Relaxed point defects in SmPdZn (P-62m)

Each is one defect in a periodic cell, named by the atoms that it adds and removes. Nearby atoms may have rearranged, and its site needn't be the most stable one. Unless it was free, the lattice is the bulk crystal's, which may come from another functional.

One interstitial H atom (HPd6Sm6Zn6), relaxed in r2SCAN with the lattice free:
19
Lattice="-3.665 -6.348 0 7.3301 0 0 0 -0.0001 7.9321" pbc="T T T"
Pd 0.042 -4.259 1.913
Zn -2.732 -4.83 1.984
Pd 3.707 -2.143 1.996
Zn 0.934 -1.572 1.984
Zn 5.588 -0.028 1.984
Sm -0.6 -6.325 3.947
Sm 2.151 -3.782 3.947
Sm -1.427 -2.671 3.947
Pd 0.042 -0.027 3.947
Zn -2.732 -4.83 5.91
Pd 3.707 -2.143 5.897
Zn 0.934 -1.572 5.91
Zn 5.588 -0.028 5.91
Pd 0.042 -4.259 5.981
H 0.042 -4.259 7.913
Sm 2.281 -3.802 7.913
Sm 5.856 -2.548 7.913
Sm 2.983 -0.079 7.913
Pd 0.042 -0.027 7.913
